Relaxed structures: P4/mmm TiAl(101) on Fm-3m RbCl(110)

9 cells of TiAl(101) on 4 of RbCl(110), with [010] along [1-1-2]; the film is strained by +2.2% and −4.7% in the plane and +0.9% along its normal. The learned potential PET-MAD placed the film on the substrate, for up to three pairs of terminations. DFT then relaxed up to 6 Å on each side of the interface, with the rest of the substrate held and the rest of the film rigid, and the same atoms of each slab alone.

The interface (45 Al, 32 Cl, 32 Rb and 45 Ti atoms), relaxed in r2SCAN+rVV10:
154
Lattice="4.634 6.5535 0 -13.902 6.5535 0 0 0 43.2" pbc="T T F"
Rb -2.323 3.276 7.265
Rb 2.311 3.276 7.265
Cl -11.576 6.552 7.259
Cl -6.942 6.552 7.259
Cl -2.308 6.552 7.259
Cl 2.326 6.552 7.259
Rb -6.957 9.83 7.265
Rb -2.323 9.83 7.265
Cl -4.637 3.28 9.449
Cl -0.003 3.28 9.449
Cl -9.271 9.834 9.449
Cl -4.637 9.834 9.449
Rb 0.005 0.005 9.481
Rb -9.263 6.558 9.481
Rb -4.629 6.558 9.481
Rb 0.005 6.558 9.481
Rb -6.951 3.277 11.826
Rb -2.317 3.277 11.826
Rb 2.317 3.277 11.826
Cl -11.585 6.553 11.826
Cl -6.951 6.553 11.826
Cl -2.317 6.553 11.826
Cl 2.317 6.553 11.826
Rb -6.951 9.83 11.826
Rb 0 0 14.143
Cl -4.634 3.277 14.143
Cl 0 3.277 14.143
Rb -9.268 6.553 14.143
Rb -4.634 6.553 14.143
Rb 0 6.553 14.143
Cl -9.268 9.83 14.143
Cl -4.634 9.83 14.143
Rb -6.951 3.277 16.46
Rb -2.317 3.277 16.46
Rb 2.317 3.277 16.46
Cl -11.585 6.553 16.46
Cl -6.951 6.553 16.46
Cl -2.317 6.553 16.46
Cl 2.317 6.553 16.46
Rb -6.951 9.83 16.46
Rb 0 0 18.777
Cl -4.634 3.277 18.777
Cl 0 3.277 18.777
Rb -9.268 6.553 18.777
Rb -4.634 6.553 18.777
Rb 0 6.553 18.777
Cl -9.268 9.83 18.777
Cl -4.634 9.83 18.777
Cl -6.997 6.627 21.046
Cl -2.316 6.552 20.98
Rb -2.224 3.303 21.061
Cl 2.357 6.481 21.056
Cl -11.585 6.555 21.113
Rb -2.383 9.802 21.052
Rb -11.506 9.838 21.317
Rb -7.024 9.824 21.299
Cl -4.617 3.293 22.853
Rb -0.052 0.204 23.346
Rb -9.213 6.307 23.339
Rb -4.606 6.308 23.264
Rb -0.053 6.83 23.286
Cl -9.22 9.822 24.045
Cl -3.594 9.277 24.232
Cl -0.855 3.763 24.263
Ti -1.886 3.019 26.464
Al -4.697 3.37 26.476
Ti -7.556 3.74 26.47
Al 2.442 4.869 26.49
Ti -10.109 8.864 26.495
Al -5.798 10.708 26.54
Ti -8.593 10.981 26.485
Al -0.591 0.429 26.608
Al 1.059 2.574 26.587
Ti -0.367 5.146 26.572
Al -3.207 5.588 26.561
Al -8.821 6.279 26.602
Al -1.533 7.666 26.609
Ti -4.419 8.163 26.553
Al -7.181 8.416 26.551
Ti -6.002 5.909 26.728
Ti -11.653 6.651 26.711
Ti 1.228 7.386 26.728
Al -10.134 10.481 28.847
Ti -0.582 2.095 28.873
Al -3.426 2.481 28.89
Ti 0.951 4.279 28.908
Al -1.895 4.651 28.868
Al -7.549 5.368 28.906
Al -0.337 6.819 28.91
Ti -3.167 7.206 28.921
Al -5.988 7.575 28.898
Ti -8.806 7.923 28.879
Al -11.645 8.296 28.906
Ti -1.62 9.379 28.881
Al -4.466 9.763 28.861
Ti -7.302 10.12 28.905
Al -8.579 12.649 28.894
Ti -4.721 5.016 28.956
Ti -10.38 5.747 28.96
Ti 2.493 6.469 28.951
Ti 0.7 1.184 31.226
Al -2.132 1.548 31.226
Ti 2.244 3.368 31.226
Al -0.588 3.732 31.226
Ti -3.42 4.096 31.226
Al -6.252 4.46 31.226
Ti -9.083 4.824 31.226
Ti 3.789 5.553 31.226
Al 0.957 5.917 31.226
Ti -1.875 6.281 31.226
Al -4.707 6.645 31.226
Ti -7.539 7.009 31.226
Al -10.371 7.373 31.226
Ti -0.33 8.465 31.226
Al -3.162 8.829 31.226
Ti -5.994 9.194 31.226
Al -8.826 9.558 31.226
Al -7.281 11.742 31.226
Ti -2.117 3.172 33.527
Ti -7.781 3.9 33.527
Ti -0.572 5.357 33.527
Ti -6.236 6.085 33.527
Ti -11.9 6.813 33.527
Ti 0.973 7.541 33.527
Ti -4.691 8.269 33.527
Ti -10.355 8.997 33.527
Ti -8.81 11.182 33.527
Al -0.832 0.626 33.556
Al 0.713 2.81 33.556
Al -4.951 3.539 33.556
Al 2.258 4.995 33.556
Al -3.406 5.723 33.556
Al -9.07 6.451 33.556
Al -1.861 7.908 33.556
Al -7.525 8.636 33.556
Al -5.98 10.82 33.556
Ti -0.822 2.25 35.828
Ti 0.723 4.435 35.828
Ti -4.941 5.163 35.828
Ti -10.605 5.891 35.828
Ti 2.268 6.619 35.828
Ti -3.396 7.347 35.828
Ti -9.06 8.075 35.828
Ti -1.852 9.532 35.828
Ti -7.515 10.26 35.828
Al -3.667 2.624 35.944
Al -2.122 4.808 35.944
Al -7.786 5.536 35.944
Al -0.577 6.993 35.944
Al -6.241 7.721 35.944
Al -11.905 8.449 35.944
Al -4.696 9.905 35.944
Al -10.36 10.633 35.944
Al -8.816 12.818 35.944

The strained slab of P4/mmm TiAl(101) alone (45 Al and 45 Ti atoms), relaxed in r2SCAN+rVV10:
90
Lattice="4.634 6.5535 0 -13.902 6.5535 0 0 0 23.04" pbc="T T F"
Al -0.586 0.463 6.77
Al 0.958 2.648 6.77
Al -4.705 3.376 6.77
Al 2.503 4.832 6.77
Al -3.161 5.561 6.77
Al -8.824 6.289 6.77
Al -1.616 7.745 6.77
Al -7.28 8.473 6.77
Al -5.735 10.658 6.77
Ti -1.892 3.026 6.941
Ti -7.556 3.754 6.941
Ti -0.347 5.211 6.941
Ti -6.011 5.939 6.941
Ti -11.675 6.667 6.941
Ti 1.197 7.394 6.941
Ti -4.467 8.123 6.941
Ti -10.13 8.851 6.941
Ti -8.586 11.036 6.941
Ti -0.591 2.103 9.205
Al -3.43 2.471 9.194
Ti 0.954 4.287 9.205
Al -1.885 4.656 9.194
Ti -4.71 5.015 9.205
Al -7.549 5.384 9.194
Ti -10.374 5.743 9.205
Ti 2.498 6.471 9.205
Al -0.341 6.84 9.195
Ti -3.165 7.2 9.205
Al -6.005 7.568 9.195
Ti -8.829 7.928 9.205
Al -11.668 8.296 9.194
Ti -1.621 9.384 9.205
Al -4.46 9.753 9.194
Ti -7.284 10.112 9.205
Al -10.124 10.481 9.194
Al -8.579 12.665 9.194
Ti 0.696 1.188 11.52
Al -2.136 1.552 11.52
Ti 2.24 3.372 11.52
Al -0.591 3.736 11.52
Ti -3.423 4.1 11.52
Al -6.255 4.464 11.52
Ti -9.087 4.828 11.52
Ti 3.785 5.556 11.52
Al 0.953 5.921 11.52
Ti -1.879 6.285 11.52
Al -4.71 6.649 11.52
Ti -7.542 7.013 11.52
Al -10.374 7.377 11.52
Ti -0.334 8.469 11.52
Al -3.166 8.833 11.52
Ti -5.998 9.197 11.52
Al -8.83 9.561 11.52
Al -7.285 11.746 11.52
Ti -2.12 3.176 13.822
Ti -7.784 3.904 13.822
Ti -0.576 5.36 13.822
Ti -6.24 6.089 13.822
Ti -11.903 6.817 13.822
Ti 0.969 7.545 13.822
Ti -4.695 8.273 13.822
Ti -10.359 9.001 13.822
Ti -8.814 11.186 13.822
Al -0.835 0.63 13.851
Al 0.71 2.814 13.851
Al -4.954 3.542 13.851
Al 2.254 4.999 13.851
Al -3.41 5.727 13.851
Al -9.073 6.455 13.851
Al -1.865 7.911 13.851
Al -7.529 8.64 13.851
Al -5.984 10.824 13.851
Ti -0.826 2.254 16.123
Ti 0.719 4.438 16.123
Ti -4.945 5.167 16.123
Ti -10.608 5.895 16.123
Ti 2.264 6.623 16.123
Ti -3.4 7.351 16.123
Ti -9.064 8.079 16.123
Ti -1.855 9.536 16.123
Ti -7.519 10.264 16.123
Al -3.67 2.627 16.238
Al -2.126 4.812 16.238
Al -7.789 5.54 16.238
Al -0.581 6.996 16.238
Al -6.245 7.725 16.238
Al -11.909 8.453 16.238
Al -4.7 9.909 16.238
Al -10.364 10.637 16.238
Al -8.819 12.822 16.238
